Relaxed structures from a DFT study of the reaction SiH3CH3(g) → SiH2CH3* + H* (dissociative adsorption) at the two atoms of one dimer (bare Si and bare Si) on clean Si(001)-2×1, with one C atom just under the site

They can include metastable forms and reference structures, such as a clean host or a free molecule. Learned potentials proposed many of the starting structures, and made any amorphous part.

A slab (C2H38Si112), relaxed in r2SCAN+rVV10 with the first 64 atoms held:
152
Lattice="15.3748 0 0 0 15.3748 0 0 0 25" pbc="T T F"
H 1.922 0.789 6
H 5.766 0.789 6
H 9.609 0.789 6
H 13.453 0.789 6
H 1.922 3.055 6
H 5.766 3.055 6
H 9.609 3.055 6
H 13.453 3.055 6
H 1.922 4.633 6
H 5.766 4.633 6
H 9.609 4.633 6
H 13.453 4.633 6
H 1.922 6.899 6
H 5.766 6.899 6
H 9.609 6.899 6
H 13.453 6.899 6
H 1.922 8.476 6
H 5.766 8.476 6
H 9.609 8.476 6
H 13.453 8.476 6
H 1.922 10.742 6
H 5.766 10.742 6
H 9.609 10.742 6
H 13.453 10.742 6
H 1.922 12.32 6
H 5.766 12.32 6
H 9.609 12.32 6
H 13.453 12.32 6
H 1.922 14.586 6
H 5.766 14.586 6
H 9.609 14.586 6
H 13.453 14.586 6
Si 1.922 1.922 6.968
Si 5.766 1.922 6.968
Si 9.609 1.922 6.968
Si 13.453 1.922 6.968
Si 1.922 5.766 6.968
Si 5.766 5.766 6.968
Si 9.609 5.766 6.968
Si 13.453 5.766 6.968
Si 1.922 9.609 6.968
Si 5.766 9.609 6.968
Si 9.609 9.609 6.968
Si 13.453 9.609 6.968
Si 1.922 13.453 6.968
Si 5.766 13.453 6.968
Si 9.609 13.453 6.968
Si 13.453 13.453 6.968
Si 0 1.922 8.327
Si 3.844 1.922 8.327
Si 7.687 1.922 8.327
Si 11.531 1.922 8.327
Si 0 5.766 8.327
Si 3.844 5.766 8.327
Si 7.687 5.766 8.327
Si 11.531 5.766 8.327
Si 0 9.609 8.327
Si 3.844 9.609 8.327
Si 7.687 9.609 8.327
Si 11.531 9.609 8.327
Si 0 13.453 8.327
Si 3.844 13.453 8.327
Si 7.687 13.453 8.327
Si 11.531 13.453 8.327
Si 7.622 -0.001 9.678
Si 11.538 0 9.693
Si 15.296 0.002 9.687
Si 7.667 3.831 9.653
Si 15.372 3.847 9.69
Si 3.929 3.856 9.685
Si 11.595 3.852 9.687
Si 3.889 7.673 9.699
Si 7.65 7.694 9.669
Si 11.562 7.681 9.691
Si 15.328 7.684 9.686
Si 3.887 11.537 9.672
Si 7.661 11.537 9.676
Si 11.571 11.531 9.697
Si 15.331 11.529 9.694
Si 3.848 15.372 9.681
Si 1.979 3.848 10.943
Si 9.611 3.817 10.913
Si 1.915 7.672 10.948
Si 1.934 11.529 10.933
Si 1.879 15.372 10.94
Si 9.588 7.682 10.95
Si 9.607 11.552 10.96
Si 9.566 15.368 10.95
Si 13.49 3.845 11.14
Si 5.833 3.861 11.138
Si 5.8 7.659 11.147
Si 13.443 7.686 11.146
Si 5.776 11.558 11.109
Si 5.729 15.367 11.122
Si 13.412 0.011 11.161
Si 13.452 11.518 11.173
Si 9.585 1.918 12.248
Si 9.575 5.732 12.241
Si 1.919 1.922 12.262
Si 2.041 5.758 12.293
Si 1.913 9.606 12.256
Si 9.61 9.615 12.263
Si 1.907 13.448 12.265
Si 9.58 13.464 12.297
Si 5.75 1.92 12.5
Si 13.467 5.762 12.542
Si 5.723 9.628 12.472
Si 5.757 13.46 12.547
Si 13.425 1.945 12.572
Si 6.123 5.755 12.584
Si 13.414 9.584 12.591
Si 13.432 13.457 12.567
C 7.935 5.741 13.456
Si 7.762 1.939 13.727
Si 11.394 5.699 13.744
Si 7.711 9.54 13.721
Si 0.107 1.833 13.807
Si 3.748 2.021 13.781
Si 11.365 2.082 13.801
Si 3.957 5.658 13.81
Si 0.161 5.867 13.793
Si 0.107 9.491 13.802
Si 11.348 9.571 13.836
Si 3.736 9.721 13.768
Si 3.728 13.339 13.79
Si 11.398 13.377 13.822
Si 0.096 13.556 13.81
Si 7.764 13.611 13.836
Si 8.647 7.404 14.129
Si 8.517 4.12 14.347
Si 10.502 0.049 14.516
Si 1.038 3.851 14.542
Si 2.952 7.654 14.507
Si 0.995 11.525 14.529
Si 8.661 11.548 14.544
Si 2.858 15.373 14.526
Si 10.759 7.579 15.006
Si 8.281 0.125 15.228
Si 3.288 3.846 15.237
Si 10.743 3.938 15.199
Si 0.723 7.676 15.238
Si 10.866 11.492 15.165
Si 0.637 0.007 15.251
Si 3.225 11.522 15.254
H 7.46 4.213 15.794
H 6.073 6.08 16.296
Si 7.044 5.165 16.945
H 8.279 5.887 17.315
H 5.463 3.543 17.885
C 6.339 4.074 18.262
H 7.08 3.348 18.596
H 6.032 4.674 19.122

A slab (C2H38Si112), relaxed in r2SCAN+rVV10 with the first 64 atoms held:
152
Lattice="15.3748 0 0 0 15.3748 0 0 0 25" pbc="T T F"
H 1.922 0.789 6
H 5.766 0.789 6
H 9.609 0.789 6
H 13.453 0.789 6
H 1.922 3.055 6
H 5.766 3.055 6
H 9.609 3.055 6
H 13.453 3.055 6
H 1.922 4.633 6
H 5.766 4.633 6
H 9.609 4.633 6
H 13.453 4.633 6
H 1.922 6.899 6
H 5.766 6.899 6
H 9.609 6.899 6
H 13.453 6.899 6
H 1.922 8.476 6
H 5.766 8.476 6
H 9.609 8.476 6
H 13.453 8.476 6
H 1.922 10.742 6
H 5.766 10.742 6
H 9.609 10.742 6
H 13.453 10.742 6
H 1.922 12.32 6
H 5.766 12.32 6
H 9.609 12.32 6
H 13.453 12.32 6
H 1.922 14.586 6
H 5.766 14.586 6
H 9.609 14.586 6
H 13.453 14.586 6
Si 1.922 1.922 6.968
Si 5.766 1.922 6.968
Si 9.609 1.922 6.968
Si 13.453 1.922 6.968
Si 1.922 5.766 6.968
Si 5.766 5.766 6.968
Si 9.609 5.766 6.968
Si 13.453 5.766 6.968
Si 1.922 9.609 6.968
Si 5.766 9.609 6.968
Si 9.609 9.609 6.968
Si 13.453 9.609 6.968
Si 1.922 13.453 6.968
Si 5.766 13.453 6.968
Si 9.609 13.453 6.968
Si 13.453 13.453 6.968
Si 0 1.922 8.327
Si 3.844 1.922 8.327
Si 7.687 1.922 8.327
Si 11.531 1.922 8.327
Si 0 5.766 8.327
Si 3.844 5.766 8.327
Si 7.687 5.766 8.327
Si 11.531 5.766 8.327
Si 0 9.609 8.327
Si 3.844 9.609 8.327
Si 7.687 9.609 8.327
Si 11.531 9.609 8.327
Si 0 13.453 8.327
Si 3.844 13.453 8.327
Si 7.687 13.453 8.327
Si 11.531 13.453 8.327
Si 7.624 -0.001 9.679
Si 11.541 0.003 9.691
Si 15.295 0.001 9.689
Si 0.002 3.846 9.688
Si 7.688 3.843 9.673
Si 3.928 3.853 9.683
Si 11.595 3.855 9.689
Si 3.882 7.672 9.698
Si 7.62 7.695 9.662
Si 11.535 7.679 9.699
Si 15.321 7.682 9.686
Si 3.897 11.532 9.674
Si 7.666 11.533 9.677
Si 11.591 11.53 9.683
Si 15.346 11.53 9.688
Si 3.848 15.37 9.678
Si 1.981 3.846 10.944
Si 1.907 7.669 10.946
Si 9.544 7.719 10.945
Si 1.945 11.527 10.936
Si 9.631 11.568 10.932
Si 1.88 15.369 10.938
Si 9.572 0.032 10.95
Si 9.638 3.919 10.953
Si 13.494 3.836 11.132
Si 5.828 3.851 11.135
Si 13.428 7.682 11.139
Si 5.783 11.53 11.118
Si 5.727 15.351 11.119
Si 13.409 0.008 11.164
Si 5.78 7.648 11.157
Si 13.47 11.523 11.155
Si 9.584 1.974 12.246
Si 1.913 1.918 12.26
Si 2.028 5.758 12.295
Si 9.437 5.842 12.328
Si 1.919 9.601 12.255
Si 9.586 9.656 12.253
Si 1.909 13.446 12.268
Si 9.597 13.481 12.27
Si 5.738 1.902 12.493
Si 13.472 5.752 12.528
Si 5.745 9.605 12.501
Si 5.754 13.437 12.538
Si 13.42 1.943 12.576
Si 6.092 5.733 12.592
Si 13.442 9.589 12.565
Si 13.431 13.448 12.564
C 7.865 5.707 13.482
Si 7.747 1.893 13.721
Si 0.103 1.824 13.805
Si 3.74 2.007 13.778
Si 11.356 2.078 13.808
Si 3.938 5.648 13.82
Si 11.415 5.636 13.771
Si 0.154 5.861 13.799
Si 7.734 9.368 13.754
Si 0.115 9.486 13.801
Si 3.739 9.703 13.774
Si 11.388 9.687 13.795
Si 3.731 13.325 13.796
Si 11.396 13.334 13.817
Si 7.783 13.501 13.786
Si 0.094 13.552 13.808
Si 8.41 4.094 14.384
Si 10.503 7.609 14.449
Si 10.52 0.017 14.509
Si 1.03 3.84 14.54
Si 2.934 7.644 14.515
Si 8.639 11.391 14.534
Si 0.99 11.522 14.531
Si 2.854 15.358 14.527
Si 8.162 7.226 14.802
Si 8.301 0.04 15.164
Si 3.273 3.831 15.237
Si 10.679 3.919 15.232
Si 0.702 7.671 15.249
Si 0.63 0 15.253
Si 3.217 11.508 15.252
Si 10.863 11.492 15.257
H 7.514 4.423 15.835
H 5.829 5.715 16.973
Si 6.953 4.796 17.247
H 6.462 3.462 17.663
H 8.596 6.447 18.039
H 9.189 4.792 18.251
C 8.311 5.436 18.326
H 7.975 5.438 19.366

A slab (C2H38Si112), relaxed in r2SCAN+rVV10 with the first 64 atoms held:
152
Lattice="15.3748 0 0 0 15.3748 0 0 0 25" pbc="T T F"
H 1.922 0.789 6
H 5.766 0.789 6
H 9.609 0.789 6
H 13.453 0.789 6
H 1.922 3.055 6
H 5.766 3.055 6
H 9.609 3.055 6
H 13.453 3.055 6
H 1.922 4.633 6
H 5.766 4.633 6
H 9.609 4.633 6
H 13.453 4.633 6
H 1.922 6.899 6
H 5.766 6.899 6
H 9.609 6.899 6
H 13.453 6.899 6
H 1.922 8.476 6
H 5.766 8.476 6
H 9.609 8.476 6
H 13.453 8.476 6
H 1.922 10.742 6
H 5.766 10.742 6
H 9.609 10.742 6
H 13.453 10.742 6
H 1.922 12.32 6
H 5.766 12.32 6
H 9.609 12.32 6
H 13.453 12.32 6
H 1.922 14.586 6
H 5.766 14.586 6
H 9.609 14.586 6
H 13.453 14.586 6
Si 1.922 1.922 6.968
Si 5.766 1.922 6.968
Si 9.609 1.922 6.968
Si 13.453 1.922 6.968
Si 1.922 5.766 6.968
Si 5.766 5.766 6.968
Si 9.609 5.766 6.968
Si 13.453 5.766 6.968
Si 1.922 9.609 6.968
Si 5.766 9.609 6.968
Si 9.609 9.609 6.968
Si 13.453 9.609 6.968
Si 1.922 13.453 6.968
Si 5.766 13.453 6.968
Si 9.609 13.453 6.968
Si 13.453 13.453 6.968
Si 0 1.922 8.327
Si 3.844 1.922 8.327
Si 7.687 1.922 8.327
Si 11.531 1.922 8.327
Si 0 5.766 8.327
Si 3.844 5.766 8.327
Si 7.687 5.766 8.327
Si 11.531 5.766 8.327
Si 0 9.609 8.327
Si 3.844 9.609 8.327
Si 7.687 9.609 8.327
Si 11.531 9.609 8.327
Si 0 13.453 8.327
Si 3.844 13.453 8.327
Si 7.687 13.453 8.327
Si 11.531 13.453 8.327
Si 11.534 0.002 9.694
Si 15.297 0.001 9.685
Si 7.673 3.834 9.661
Si 15.372 3.848 9.693
Si 3.928 3.855 9.686
Si 11.595 3.851 9.691
Si 3.888 7.672 9.698
Si 7.641 7.695 9.661
Si 11.563 7.68 9.686
Si 15.331 7.684 9.684
Si 3.888 11.536 9.673
Si 7.666 11.536 9.68
Si 11.575 11.531 9.697
Si 15.333 11.528 9.695
Si 3.846 15.371 9.68
Si 7.616 15.372 9.676
Si 1.98 3.849 10.946
Si 9.618 3.837 10.933
Si 1.916 7.672 10.948
Si 9.582 7.697 10.926
Si 1.936 11.527 10.934
Si 1.878 15.37 10.939
Si 9.558 15.373 10.948
Si 9.615 11.553 10.965
Si 5.833 3.857 11.139
Si 13.489 3.85 11.145
Si 5.797 7.657 11.147
Si 13.446 7.69 11.138
Si 5.778 11.552 11.112
Si 5.724 15.361 11.122
Si 13.411 0.008 11.157
Si 13.454 11.514 11.175
Si 9.576 5.769 12.243
Si 1.916 1.92 12.261
Si 9.569 1.926 12.258
Si 2.042 5.761 12.296
Si 1.915 9.604 12.258
Si 9.621 9.613 12.255
Si 1.906 13.446 12.266
Si 9.578 13.471 12.297
Si 5.739 1.913 12.5
Si 13.472 5.775 12.54
Si 5.725 9.622 12.477
Si 5.754 13.455 12.549
Si 13.437 1.941 12.567
Si 6.12 5.751 12.583
Si 13.411 9.578 12.592
Si 13.435 13.456 12.564
C 7.937 5.735 13.448
Si 11.399 5.767 13.739
Si 7.734 9.518 13.691
Si 0.11 1.83 13.809
Si 7.729 1.911 13.765
Si 3.74 2.017 13.783
Si 11.373 2.048 13.786
Si 3.958 5.656 13.818
Si 0.163 5.872 13.796
Si 0.106 9.485 13.801
Si 11.343 9.529 13.834
Si 3.737 9.717 13.773
Si 3.725 13.335 13.795
Si 11.402 13.37 13.821
Si 0.095 13.557 13.81
Si 7.764 13.592 13.832
Si 8.597 4.067 14.165
Si 8.552 7.352 14.314
Si 10.497 0.026 14.531
Si 1.04 3.852 14.537
Si 2.95 7.651 14.514
Si 0.985 11.521 14.53
Si 8.654 11.524 14.531
Si 2.853 15.368 14.53
Si 10.731 3.941 15.087
Si 10.761 7.583 15.099
Si 10.857 11.472 15.131
Si 8.276 0.093 15.248
Si 3.283 3.842 15.24
Si 0.721 7.676 15.247
Si 0.631 0.004 15.257
Si 3.215 11.519 15.256
H 7.427 7.277 15.703
H 8.028 5.392 17.068
Si 7.333 6.697 17.134
H 5.866 6.521 17.266
H 9.138 8.058 18.083
H 7.585 8.91 18.166
C 8.072 7.94 18.282
H 7.943 7.616 19.317
